Relaxed structures: P42/mnm MgF2(110) on Pnma GaO2H(100)

2 cells of MgF2(110) on 3 of GaO2H(100), with [001] along [010]; the film is strained by +3.6% and −1.9% in the plane and +0.5% along its normal. The learned potential PET-MAD placed the film on the substrate, for up to three pairs of terminations. DFT then relaxed up to 6 Å on each side of the interface, with the rest of the substrate held and the rest of the film rigid, and the same atoms of each slab alone.

The interface (48 F, 24 Ga, 24 H, 24 Mg and 48 O atoms), relaxed in r2SCAN+rVV10:
168
Lattice="2.968 0 0 0 13.4377 0 0 0 51.84" pbc="T T F"
O 0.743 0.598 6.56
O 0.743 5.077 6.56
O 0.743 9.556 6.56
H 0.743 1.562 6.727
H 0.743 6.041 6.727
H 0.743 10.52 6.727
Ga 2.225 4.251 7.553
Ga 2.225 8.73 7.553
Ga 2.225 13.209 7.553
O 0.741 3.043 7.934
O 0.741 7.522 7.934
O 0.741 12.001 7.934
O 2.224 0.855 9.11
O 2.224 5.334 9.11
O 2.224 9.813 9.11
Ga 0.74 1.997 9.553
Ga 0.74 6.477 9.553
Ga 0.74 10.956 9.553
H 2.225 4.064 10.086
H 2.225 8.543 10.086
H 2.225 13.023 10.086
O 2.227 3.116 10.412
O 2.227 7.595 10.412
O 2.227 12.075 10.412
O 0.742 1.352 11.514
O 0.742 5.831 11.514
O 0.742 10.311 11.514
H 0.742 0.406 11.861
H 0.742 4.886 11.861
H 0.742 9.365 11.861
Ga 2.226 2.479 12.364
Ga 2.226 6.959 12.364
Ga 2.226 11.438 12.364
O 0.742 3.614 12.855
O 0.742 8.094 12.855
O 0.742 12.573 12.855
O 2.226 1.375 13.958
O 2.226 5.854 13.958
O 2.226 10.333 13.958
Ga 0.742 0.24 14.449
Ga 0.742 4.719 14.449
Ga 0.742 9.198 14.449
H 2.226 2.646 14.952
H 2.226 7.125 14.952
H 2.226 11.604 14.952
O 2.226 3.592 15.299
O 2.226 8.071 15.299
O 2.226 12.55 15.299
O 0.742 0.887 16.396
O 0.742 5.367 16.396
O 0.742 9.846 16.396
H 0.742 1.833 16.743
H 0.742 6.312 16.743
H 0.742 10.792 16.743
Ga 2.226 4.239 17.245
Ga 2.226 8.719 17.245
Ga 2.226 13.198 17.245
O 0.742 3.104 17.736
O 0.742 7.584 17.736
O 0.742 12.063 17.736
O 2.226 0.865 18.84
O 2.226 5.344 18.84
O 2.226 9.823 18.84
Ga 0.742 2 19.331
Ga 0.742 6.479 19.331
Ga 0.742 10.958 19.331
H 2.226 4.073 19.833
H 2.226 8.552 19.833
H 2.226 13.031 19.833
O 2.226 3.127 20.18
O 2.226 7.606 20.18
O 2.226 12.085 20.18
O 0.74 5.834 21.22
O 0.734 1.325 21.31
O 0.748 10.316 21.293
H 0.737 4.885 21.451
H 0.738 0.362 21.626
H 0.746 9.372 21.651
Ga 2.229 7.057 22.073
Ga 2.216 2.384 22.189
Ga 2.23 11.373 22.209
O 0.746 8.106 22.57
O 0.746 12.555 22.629
O 0.732 3.488 22.713
O 2.22 5.83 23.54
O 2.212 1.273 23.799
O 2.248 10.32 23.789
Ga 0.738 4.846 23.975
Ga 0.736 0.241 24.166
Ga 0.755 9.15 24.293
H 2.22 7.141 24.747
O 2.229 8.08 24.984
H 0.086 11.759 25.234
O 0.575 12.535 25.563
O 0.701 4.688 25.742
H 0.699 3.732 25.989
F 0.721 9.641 26.264
F 0.697 2.23 26.412
F 2.184 6.908 27.451
Mg 2.198 9.081 27.494
F 2.162 0.273 27.675
Mg 2.18 2.232 27.726
Mg 0.7 5.569 27.653
F 2.182 11.118 27.744
Mg 0.69 12.41 27.657
F 2.184 4.245 27.886
F 0.71 8.934 28.797
F 0.695 2.222 28.997
F 0.698 5.744 29.615
F 0.695 12.435 29.635
F 2.183 10.353 30.839
Mg 0.696 2.312 30.938
F 2.18 3.654 30.912
Mg 2.181 5.681 30.909
F 2.184 7.714 30.888
Mg 0.7 9.028 30.855
Mg 2.18 12.406 30.912
F 2.18 0.989 30.962
F 0.697 5.674 32.203
F 0.697 12.393 32.203
F 0.697 2.311 32.883
F 0.697 9.03 32.883
F 2.181 0.283 34.175
Mg 2.181 2.313 34.173
F 2.181 4.342 34.169
Mg 0.697 5.672 34.172
F 2.181 7.002 34.175
Mg 2.181 9.031 34.173
F 2.181 11.06 34.169
Mg 0.697 12.391 34.172
F 0.697 2.314 35.462
F 0.697 9.033 35.462
F 0.697 5.67 36.142
F 0.697 12.389 36.142
F 2.181 0.982 37.428
Mg 0.697 2.313 37.431
F 2.181 3.643 37.434
Mg 2.181 5.672 37.431
F 2.181 7.701 37.428
Mg 0.697 9.031 37.431
F 2.181 10.362 37.434
Mg 2.181 12.391 37.431
F 0.697 5.674 38.72
F 0.697 12.393 38.72
F 0.697 2.311 39.4
F 0.697 9.03 39.4
F 2.181 0.291 40.709
Mg 2.181 2.315 40.663
F 2.181 4.337 40.703
Mg 0.697 5.673 40.738
F 2.181 7.009 40.709
Mg 2.181 9.034 40.663
F 2.181 11.056 40.703
Mg 0.697 12.392 40.738
F 0.697 2.316 41.966
F 0.697 9.035 41.966
F 0.696 5.67 42.717
F 0.696 12.389 42.717
Mg 0.698 2.313 43.881
Mg 0.698 9.032 43.881
F 2.182 1.052 44.087
F 2.182 3.574 44.092
Mg 2.179 5.672 44.119
F 2.182 7.771 44.087
F 2.182 10.293 44.092
Mg 2.179 12.391 44.119
F 0.694 5.678 45.286
F 0.694 12.396 45.286

The strained slab of P42/mnm MgF2(110) alone (48 F and 24 Mg atoms), relaxed in r2SCAN+rVV10:
72
Lattice="2.968 0 0 0 13.4377 0 0 0 32" pbc="T T F"
F 0.694 2.303 6.521
F 0.694 9.022 6.521
F 2.179 0.205 7.722
Mg 2.178 2.303 7.672
F 2.179 4.402 7.721
F 2.179 6.923 7.722
Mg 2.178 9.022 7.672
F 2.179 11.12 7.721
Mg 0.694 5.662 7.915
Mg 0.694 12.381 7.915
F 0.694 2.303 9.088
F 0.694 9.022 9.088
F 0.695 5.661 9.835
F 0.695 12.38 9.835
F 2.179 0.965 11.098
Mg 0.695 2.301 11.062
F 2.179 3.638 11.1
Mg 2.179 5.661 11.136
F 2.179 7.684 11.098
Mg 0.695 9.02 11.062
F 2.179 10.357 11.1
Mg 2.179 12.38 11.136
F 0.695 5.662 12.401
F 0.695 12.381 12.401
F 0.695 2.299 13.08
F 0.695 9.018 13.08
F 2.179 0.271 14.373
Mg 2.179 2.301 14.37
F 2.179 4.33 14.367
Mg 0.695 5.66 14.37
F 2.179 6.99 14.373
Mg 2.179 9.02 14.37
F 2.179 11.049 14.367
Mg 0.695 12.379 14.37
F 0.695 2.303 15.659
F 0.695 9.021 15.659
F 0.695 5.658 16.339
F 0.695 12.377 16.339
F 2.179 0.97 17.625
Mg 0.695 2.301 17.628
F 2.179 3.631 17.631
Mg 2.179 5.66 17.628
F 2.179 7.689 17.625
Mg 0.695 9.02 17.628
F 2.179 10.35 17.631
Mg 2.179 12.379 17.628
F 0.695 5.662 18.918
F 0.695 12.381 18.918
F 0.695 2.299 19.597
F 0.695 9.018 19.597
F 2.179 0.279 20.906
Mg 2.179 2.303 20.86
F 2.179 4.325 20.9
Mg 0.695 5.661 20.936
F 2.179 6.997 20.906
Mg 2.179 9.022 20.86
F 2.179 11.044 20.9
Mg 0.695 12.38 20.936
F 0.695 2.304 22.163
F 0.695 9.023 22.163
F 0.693 5.658 22.914
F 0.693 12.377 22.914
Mg 0.696 2.301 24.079
Mg 0.696 9.02 24.079
F 2.179 1.04 24.284
F 2.18 3.562 24.289
Mg 2.177 5.66 24.316
F 2.179 7.759 24.284
F 2.18 10.281 24.289
Mg 2.177 12.379 24.316
F 0.692 5.666 25.483
F 0.692 12.384 25.483
